Relaxed structures: Pm-3m NdZn(110) on P-3m1 Mg3Nb6O11(11-20)

4 cells of NdZn(110) on 1 of Mg3Nb6O11(11-20), with [001] along [0001]; the film is strained by +1.9% and +1.1% in the plane and −1.6% along its normal. The learned potential PET-MAD placed the film on the substrate, for up to three pairs of terminations. DFT then relaxed up to 6 Å on each side of the interface, with the rest of the substrate held and the rest of the film rigid, and the same atoms of each slab alone.

The interface (24 Mg, 48 Nb, 20 Nd, 88 O and 20 Zn atoms), relaxed in r2SCAN+rVV10:
200
Lattice="7.4452 0 0 0 10.4464 0 0 0 50.4" pbc="T T F"
O 3.658 7.537 7.066
O 6.108 5.948 7.29
Nb 2.503 5.977 7.301
O 1.209 4.414 7.351
Nb 4.928 4.416 7.376
Nb 4.832 6.92 8.521
O 1.42 1.797 8.696
O 6.13 3.493 8.684
Nb 2.464 3.58 8.659
Mg 7.411 5.221 8.706
O 1.257 6.822 8.668
O 6.076 8.611 8.773
O 3.76 0.022 8.855
Mg 0.495 8.549 8.94
Mg 7.008 1.827 8.958
O 1.292 4.392 10.116
Nb 4.828 4.425 10.053
Nb 2.607 6.022 10.063
O 6.141 6.022 10.062
Nb 2.61 0.809 10.196
O 3.705 2.615 10.211
O 3.736 7.825 10.162
Nb 4.866 9.627 10.214
O 6.185 0.785 10.317
O 1.282 9.648 10.289
O 1.264 1.629 11.7
Nb 4.85 1.601 11.707
Mg 0.564 3.468 11.739
O 6.044 3.484 11.672
O 3.733 5.238 11.682
Mg 6.85 6.945 11.682
O 1.388 6.967 11.662
Nb 2.601 8.847 11.705
O 6.181 8.809 11.72
Mg 0.005 10.434 11.73
Nb 2.581 0.807 13.092
O 6.161 0.816 13.107
O 1.284 9.631 13.107
Nb 4.864 9.64 13.092
O 3.723 2.612 13.202
O 3.723 7.835 13.202
O 1.284 4.408 13.298
Nb 4.864 4.416 13.313
Nb 2.581 6.03 13.313
O 6.161 6.039 13.298
O 3.723 0 14.71
O 1.393 1.741 14.71
Mg 6.878 1.741 14.71
Nb 2.581 3.61 14.71
O 6.161 3.592 14.71
Mg 0 5.223 14.71
Nb 4.864 6.837 14.71
O 1.284 6.854 14.71
Mg 0.567 8.705 14.71
O 6.053 8.705 14.71
O 1.284 4.408 16.123
Nb 4.864 4.416 16.108
Nb 2.581 6.03 16.108
O 6.161 6.039 16.123
O 3.723 2.612 16.218
O 3.723 7.835 16.218
Nb 2.581 0.807 16.328
O 6.161 0.816 16.313
O 1.284 9.631 16.313
Nb 4.864 9.64 16.328
Mg 0 0 17.726
O 1.284 1.631 17.726
Nb 4.864 1.614 17.726
Mg 0.567 3.482 17.726
O 6.053 3.482 17.726
O 3.723 5.223 17.726
O 1.393 6.964 17.726
Mg 6.878 6.964 17.726
Nb 2.581 8.833 17.726
O 6.161 8.815 17.726
Nb 2.581 0.807 19.123
O 6.161 0.816 19.138
O 1.284 9.631 19.138
Nb 4.864 9.64 19.123
O 3.723 2.612 19.234
O 3.723 7.835 19.234
O 1.284 4.408 19.329
Nb 4.864 4.416 19.344
Nb 2.581 6.03 19.344
O 6.161 6.039 19.329
O 3.723 0 20.741
O 1.393 1.741 20.741
Mg 6.878 1.741 20.741
Nb 2.581 3.61 20.741
O 6.161 3.592 20.741
Mg 0 5.223 20.741
Nb 4.864 6.837 20.741
O 1.284 6.854 20.741
Mg 0.567 8.705 20.741
O 6.053 8.705 20.741
Nb 4.864 4.416 22.139
Nb 2.581 6.03 22.139
O 3.723 2.612 22.249
O 1.284 4.408 22.154
O 6.161 6.039 22.154
O 3.723 7.835 22.249
O 6.161 0.816 22.345
O 1.284 9.631 22.345
Nb 2.581 0.807 22.36
Nb 4.864 9.64 22.36
Mg 0 0 23.757
O 1.284 1.631 23.757
Nb 4.864 1.614 23.757
Mg 0.567 3.482 23.757
O 6.053 3.482 23.757
O 3.723 5.223 23.757
O 1.393 6.964 23.757
Mg 6.878 6.964 23.757
Nb 2.581 8.833 23.757
O 6.161 8.815 23.757
Nb 2.581 0.807 25.155
O 6.161 0.816 25.17
O 1.284 9.631 25.17
Nb 4.864 9.64 25.155
O 3.723 2.612 25.265
O 3.723 7.835 25.265
O 1.284 4.408 25.36
Nb 4.864 4.416 25.375
Nb 2.581 6.03 25.375
O 6.161 6.039 25.36
Mg 6.87 1.744 26.744
O 1.391 1.746 26.766
Nb 2.588 3.621 26.763
O 6.177 3.592 26.769
Mg 7.444 5.236 26.776
Nb 4.864 6.827 26.785
O 1.278 6.855 26.783
Mg 0.56 8.691 26.76
O 6.039 8.697 26.768
O 3.711 10.413 26.761
O 3.707 2.587 28.234
O 1.283 4.416 28.184
Nb 4.859 4.415 28.202
Nb 2.6 6.031 28.218
O 6.174 6.041 28.235
O 6.136 0.785 28.322
O 3.707 7.822 28.294
Nb 2.564 0.779 28.351
O 1.239 9.63 28.367
Nb 4.868 9.599 28.381
Mg 0.508 3.359 29.594
Mg 7.413 0.007 29.714
O 1.288 1.602 29.69
Nb 4.799 1.57 29.713
O 3.745 5.2 29.677
O 6.048 3.372 29.764
Nb 2.591 8.85 29.772
O 6.161 8.811 29.761
Mg 6.897 6.965 29.88
O 1.457 6.997 30.092
O 6.136 0.845 31.148
Nb 2.582 0.905 31.226
O 3.704 2.665 31.162
Nb 4.798 9.564 31.228
O 1.151 9.771 31.217
Nd 2.831 4.806 31.659
Nd 5.853 3.168 32.086
Nd 1.854 7.881 32.439
Zn 5.134 7.113 32.704
Nd 7.287 0.14 33.105
Zn 1.183 2.807 33.098
Zn 7.382 5.476 33.135
Zn 3.69 10.266 33.675
Zn 4.809 5.091 34.409
Zn 1.869 5.17 34.818
Nd 3.374 2.427 35.273
Nd 7.059 7.559 35.338
Nd 7.003 2.995 35.485
Nd 3.479 7.724 35.456
Zn 1.615 10.045 35.452
Zn 5.409 10.444 35.548
Zn 1.601 2.553 37.947
Zn 5.324 2.553 37.947
Nd 3.462 5.165 37.947
Nd 7.185 5.165 37.947
Zn 1.601 7.777 37.947
Zn 5.324 7.777 37.947
Nd 3.462 10.388 37.947
Nd 7.185 10.388 37.947
Nd 3.463 2.554 40.511
Nd 7.186 2.554 40.511
Nd 3.463 7.777 40.511
Nd 7.186 7.777 40.511
Zn 1.607 5.169 40.733
Zn 5.33 5.169 40.733
Zn 1.607 10.392 40.733
Zn 5.33 10.392 40.733
Zn 1.605 2.541 43.054
Zn 5.327 2.541 43.054
Zn 1.605 7.764 43.054
Zn 5.327 7.764 43.054
Nd 3.462 5.154 43.254
Nd 7.184 5.154 43.254
Nd 3.462 10.377 43.254
Nd 7.184 10.377 43.254

The strained slab of Pm-3m NdZn(110) alone (20 Nd and 20 Zn atoms), relaxed in r2SCAN+rVV10:
40
Lattice="7.4452 0 0 0 10.4464 0 0 0 24" pbc="T T F"
Nd 3.563 0.097 6.983
Nd 7.285 0.094 6.983
Zn 1.705 2.708 6.952
Zn 5.421 2.708 6.953
Nd 3.562 5.316 6.983
Nd 7.285 5.32 6.983
Zn 1.699 7.931 6.953
Zn 5.428 7.931 6.951
Zn 1.706 0.092 9.416
Zn 5.421 0.093 9.416
Nd 3.564 2.71 9.443
Nd 7.287 2.701 9.419
Zn 1.698 5.316 9.416
Zn 5.428 5.315 9.416
Nd 3.564 7.924 9.419
Nd 7.287 7.933 9.442
Nd 3.562 0.096 11.998
Nd 7.285 0.096 11.998
Zn 1.701 2.708 11.998
Zn 5.424 2.708 11.998
Nd 3.562 5.319 11.998
Nd 7.285 5.319 11.998
Zn 1.701 7.931 11.998
Zn 5.424 7.931 11.998
Nd 3.563 2.709 14.561
Nd 7.286 2.709 14.561
Nd 3.563 7.932 14.561
Nd 7.286 7.932 14.561
Zn 1.707 0.1 14.784
Zn 5.43 0.1 14.784
Zn 1.707 5.324 14.784
Zn 5.43 5.324 14.784
Zn 1.705 2.695 17.105
Zn 5.427 2.695 17.105
Zn 1.705 7.918 17.105
Zn 5.427 7.918 17.105
Nd 3.562 0.085 17.305
Nd 7.284 0.085 17.305
Nd 3.562 5.308 17.305
Nd 7.284 5.308 17.305

The interface (24 Mg, 48 Nb, 20 Nd, 88 O and 20 Zn atoms), relaxed in r2SCAN+rVV10:
200
Lattice="7.4452 0 0 0 10.4464 0 0 0 50.4" pbc="T T F"
O 3.36 2.787 6.977
O 1.519 9.88 7.01
O 5.851 6.064 7.2
Nb 2.561 0.895 7.405
Nb 4.476 4.547 7.41
O 1.063 1.83 8.389
O 6.064 3.672 8.411
Mg 0.649 8.715 8.378
Mg 7.358 5.335 8.493
O 1.22 6.824 8.507
O 3.892 0.141 8.57
O 6.133 8.717 8.629
Mg 6.628 1.854 8.656
Nb 5.04 6.979 8.723
Nb 2.539 3.366 8.809
Nb 2.537 6.091 9.728
O 1.142 4.41 9.819
O 3.629 7.898 9.941
Nb 4.819 4.478 10.019
O 6.176 6.076 10.037
Nb 2.508 0.838 10.117
Nb 4.882 9.645 10.125
O 1.285 9.654 10.117
O 6.153 0.839 10.19
O 3.724 2.655 10.217
O 1.466 6.941 11.493
Nb 4.865 1.597 11.628
O 1.283 1.658 11.556
Mg 0.563 3.521 11.567
O 6.056 3.477 11.553
O 3.673 5.275 11.557
Mg 6.956 7.014 11.622
O 6.172 8.821 11.572
Nb 2.594 8.85 11.551
Mg 0.002 10.436 11.569
Nb 2.581 0.807 12.967
O 6.161 0.816 12.982
O 1.284 9.631 12.982
Nb 4.864 9.64 12.967
O 3.723 2.612 13.077
O 3.723 7.835 13.077
O 1.284 4.408 13.173
Nb 4.864 4.416 13.188
Nb 2.581 6.03 13.188
O 6.161 6.039 13.173
O 3.723 0 14.585
O 1.393 1.741 14.585
Mg 6.878 1.741 14.585
Nb 2.581 3.61 14.585
O 6.161 3.592 14.585
Mg 0 5.223 14.585
Nb 4.864 6.837 14.585
O 1.284 6.854 14.585
Mg 0.567 8.705 14.585
O 6.053 8.705 14.585
O 1.284 4.408 15.998
Nb 4.864 4.416 15.983
Nb 2.581 6.03 15.983
O 6.161 6.039 15.998
O 3.723 2.612 16.093
O 3.723 7.835 16.093
Nb 2.581 0.807 16.203
O 6.161 0.816 16.188
O 1.284 9.631 16.188
Nb 4.864 9.64 16.203
Mg 0 0 17.601
O 1.284 1.631 17.601
Nb 4.864 1.614 17.601
Mg 0.567 3.482 17.601
O 6.053 3.482 17.601
O 3.723 5.223 17.601
O 1.393 6.964 17.601
Mg 6.878 6.964 17.601
Nb 2.581 8.833 17.601
O 6.161 8.815 17.601
Nb 2.581 0.807 18.998
O 6.161 0.816 19.013
O 1.284 9.631 19.013
Nb 4.864 9.64 18.998
O 3.723 2.612 19.109
O 3.723 7.835 19.109
O 1.284 4.408 19.204
Nb 4.864 4.416 19.219
Nb 2.581 6.03 19.219
O 6.161 6.039 19.204
O 3.723 0 20.616
O 1.393 1.741 20.616
Mg 6.878 1.741 20.616
Nb 2.581 3.61 20.616
O 6.161 3.592 20.616
Mg 0 5.223 20.616
Nb 4.864 6.837 20.616
O 1.284 6.854 20.616
Mg 0.567 8.705 20.616
O 6.053 8.705 20.616
O 1.284 4.408 22.029
Nb 4.864 4.416 22.014
Nb 2.581 6.03 22.014
O 6.161 6.039 22.029
O 3.723 2.612 22.124
O 3.723 7.835 22.124
Nb 2.581 0.807 22.235
O 6.161 0.816 22.219
O 1.284 9.631 22.219
Nb 4.864 9.64 22.235
Mg 0 0 23.632
O 1.284 1.631 23.632
Nb 4.864 1.614 23.632
Mg 0.567 3.482 23.632
O 6.053 3.482 23.632
O 3.723 5.223 23.632
O 1.393 6.964 23.632
Mg 6.878 6.964 23.632
Nb 2.581 8.833 23.632
O 6.161 8.815 23.632
Nb 2.581 0.807 25.029
O 6.161 0.816 25.044
O 1.284 9.631 25.044
Nb 4.864 9.64 25.029
O 3.723 2.612 25.14
O 3.723 7.835 25.14
O 1.284 4.408 25.235
O 6.161 6.039 25.235
Nb 4.864 4.416 25.25
Nb 2.581 6.03 25.25
Mg 6.928 1.754 26.563
Nb 2.583 3.622 26.636
Mg 7.43 5.248 26.644
Nb 4.873 6.835 26.635
O 1.266 6.872 26.628
Mg 0.571 8.722 26.644
O 6.058 8.685 26.629
O 3.689 10.426 26.638
O 1.438 1.723 26.69
O 6.158 3.595 26.708
O 1.26 4.435 28.018
Nb 2.574 6.057 28.04
O 6.245 0.767 28.142
Nb 4.827 4.487 28.127
O 6.166 6.085 28.117
O 3.765 7.809 28.141
O 3.637 2.664 28.163
Nb 4.889 9.632 28.243
O 1.28 9.524 28.334
Nb 2.608 0.749 28.373
Mg 0.404 3.277 29.293
Nb 4.965 1.731 29.376
O 1.231 1.553 29.575
O 3.604 5.222 29.62
Nb 2.657 8.737 29.594
O 5.986 3.549 29.74
Mg 6.913 7.052 29.738
O 6.088 8.869 29.741
Mg 0.013 10.376 29.704
O 1.461 6.858 29.894
O 6.218 1.047 30.868
Nb 2.156 5.256 31.034
Nb 4.607 10.092 30.967
O 1.065 3.749 31.097
O 3.673 8.18 31.267
Nd 2.076 1.677 31.761
Nd 5.965 3.092 32.138
Nd 1.796 8.174 32.753
Zn 6.982 10.305 32.806
Nd 5.276 7.586 32.926
Zn 3.72 4.836 33.072
Zn 0.146 5.662 33.073
Zn 4.033 0.186 33.465
Zn 3.742 2.704 34.746
Zn 0.402 2.921 34.756
Zn 0.003 7.907 35.336
Nd 1.872 0.274 35.449
Nd 2.048 5.472 35.395
Zn 3.807 8.365 35.442
Nd 5.904 0.326 35.502
Nd 5.757 5.178 35.489
Zn 0.115 0.191 37.996
Zn 3.837 0.191 37.996
Nd 1.976 2.803 37.996
Nd 5.699 2.803 37.996
Zn 0.115 5.414 37.996
Zn 3.837 5.414 37.996
Nd 1.976 8.026 37.996
Nd 5.699 8.026 37.996
Nd 1.977 0.192 40.56
Nd 5.699 0.192 40.56
Nd 1.977 5.415 40.56
Nd 5.699 5.415 40.56
Zn 0.121 2.807 40.783
Zn 3.844 2.807 40.783
Zn 0.121 8.03 40.783
Zn 3.844 8.03 40.783
Zn 0.118 0.178 43.104
Zn 3.841 0.178 43.104
Zn 0.118 5.402 43.104
Zn 3.841 5.402 43.104
Nd 1.975 2.791 43.304
Nd 5.698 2.791 43.304
Nd 1.975 8.015 43.304
Nd 5.698 8.015 43.304
